Relaxed crystal structures

PbPtBr6 (C2/c), relaxed in r2SCAN+rVV10:
{"group": "C2/c", "cell": {"a": 9.755, "b": 9.163, "c": 10.607, "beta": 88.06}, "sites": [["Pb", "4e", 0, 0.0714, 0.25], ["Pt", "4c", 0.25, 0.25, 0], ["Br", "8f", 0.0109, 0.3162, 0.0642], ["Br", "8f", 0.1988, 0.2797, 0.7738], ["Br", "8f", 0.1866, 0.0114, 0.4974]]}

PbPtI6 (C2/c), relaxed in r2SCAN+rVV10:
{"group": "C2/c", "cell": {"a": 10.46, "b": 10.209, "c": 11.263, "beta": 89.16}, "sites": [["Pb", "4e", 0, 0.0904, 0.25], ["Pt", "4c", 0.25, 0.25, 0], ["I", "8f", 0.0069, 0.3143, 0.0562], ["I", "8f", 0.2022, 0.2792, 0.7679], ["I", "8f", 0.186, 0.0042, 0.4973]]}

PbThI6 (P-31c), relaxed in r2SCAN+rVV10:
{"group": "P-31c", "cell": {"a": 7.784, "c": 13.872}, "sites": [["Pb", "2a", 0, 0, 0.25], ["Th", "2c", "1/3", "2/3", 0.25], ["I", "12i", 0.0094, 0.3473, 0.1209]]}

PbThI6 (P-31c), relaxed in r2SCAN:
{"group": "P-31c", "cell": {"a": 7.968, "c": 14.372}, "sites": [["Pb", "2a", 0, 0, 0.25], ["Th", "2c", "1/3", "2/3", 0.25], ["I", "12i", 0.0208, 0.3482, 0.1254]]}

PbZrI6 (P-31c), relaxed in r2SCAN+rVV10:
{"group": "P-31c", "cell": {"a": 7.575, "c": 13.465}, "sites": [["Pb", "2a", 0, 0, 0.25], ["Zr", "2c", "1/3", "2/3", 0.25], ["I", "12i", 0.0219, 0.3653, 0.124]]}

PbPtI6 (P-31c), relaxed in r2SCAN+rVV10:
{"group": "P-31c", "cell": {"a": 7.523, "c": 13.052}, "sites": [["Pb", "2a", 0, 0, 0.25], ["Pt", "2c", "1/3", "2/3", 0.25], ["I", "12i", 0.0415, 0.3842, 0.1256]]}

PbTeI6 (P-31c), relaxed in r2SCAN:
{"group": "P-31c", "cell": {"a": 7.77, "c": 14.067}, "sites": [["Pb", "2a", 0, 0, 0.25], ["Te", "2c", "1/3", "2/3", 0.25], ["I", "12i", 0.0253, 0.3597, 0.1238]]}

PbTiI6 (P-31c), relaxed in r2SCAN+rVV10:
{"group": "P-31c", "cell": {"a": 7.479, "c": 13.17}, "sites": [["Pb", "2a", 0, 0, 0.25], ["Ti", "2c", "1/3", "2/3", 0.25], ["I", "12i", 0.0295, 0.3742, 0.1257]]}

PbSnI6 (P-3m1), relaxed in r2SCAN+rVV10:
{"group": "P-3m1", "cell": {"a": 8.928, "c": 21.204}, "sites": [["Pb", "1a", 0, 0, 0], ["Pb", "3e", 0.5, 0, 0], ["Sn", "2d", "1/3", "2/3", 0.2928], ["Sn", "2d", "1/3", "2/3", 0.6255], ["I", "2d", "1/3", "2/3", 0.0902], ["I", "2d", "1/3", "2/3", 0.4188], ["I", "2d", "1/3", "2/3", 0.7518], ["I", "6i", 0.1667, 0.8333, 0.9084], ["I", "6i", 0.1696, 0.8304, 0.2503], ["I", "6i", 0.1705, 0.8295, 0.5816]]}

PbTiI6 (P-3m1), relaxed in r2SCAN+rVV10:
{"group": "P-3m1", "cell": {"a": 8.864, "c": 20.954}, "sites": [["Pb", "1a", 0, 0, 0], ["Pb", "3e", 0.5, 0, 0], ["Ti", "2d", "1/3", "2/3", 0.2921], ["Ti", "2d", "1/3", "2/3", 0.6212], ["I", "2d", "1/3", "2/3", 0.0917], ["I", "2d", "1/3", "2/3", 0.4131], ["I", "2d", "1/3", "2/3", 0.7425], ["I", "6i", 0.1666, 0.8334, 0.9063], ["I", "6i", 0.175, 0.825, 0.2551], ["I", "6i", 0.1761, 0.8239, 0.5821]]}

PbTiI6 (P-3m1), relaxed in r2SCAN:
{"group": "P-3m1", "cell": {"a": 9.16, "c": 21.756}, "sites": [["Pb", "1a", 0, 0, 0], ["Pb", "3e", 0.5, 0, 0], ["Ti", "2d", "1/3", "2/3", 0.2919], ["Ti", "2d", "1/3", "2/3", 0.622], ["I", "2d", "1/3", "2/3", 0.0857], ["I", "2d", "1/3", "2/3", 0.4087], ["I", "2d", "1/3", "2/3", 0.739], ["I", "6i", 0.1666, 0.8334, 0.9129], ["I", "6i", 0.181, 0.819, 0.2544], ["I", "6i", 0.1817, 0.8183, 0.5833]]}

PbTiI6 (C2/c), relaxed in r2SCAN+rVV10:
{"group": "C2/c", "cell": {"a": 10.646, "b": 10.544, "c": 11.084, "beta": 89.14}, "sites": [["Pb", "4e", 0, 0.1074, 0.25], ["Ti", "4c", 0.25, 0.25, 0], ["I", "8f", 0.0059, 0.3244, 0.0606], ["I", "8f", 0.1972, 0.2766, 0.7619], ["I", "8f", 0.1787, -0.0003, 0.5001]]}

PbTiI6 (P-1), relaxed in r2SCAN+rVV10:
{"group": "P-1", "cell": {"a": 7.235, "b": 7.764, "c": 10.733, "alpha": 88.82, "beta": 88.2, "gamma": 88.52}, "sites": [["Pb", "2i", 0.0302, 0.3767, 0.2638], ["Ti", "1a", 0, 0, 0], ["Ti", "1h", 0.5, 0.5, 0.5], ["I", "2i", 0.1545, 0.9831, 0.761], ["I", "2i", 0.1722, 0.6886, 0.0547], ["I", "2i", 0.1803, 0.6888, 0.4476], ["I", "2i", 0.3066, 0.17, 0.0702], ["I", "2i", 0.3397, 0.1974, 0.4388], ["I", "2i", 0.3847, 0.4512, 0.7443]]}
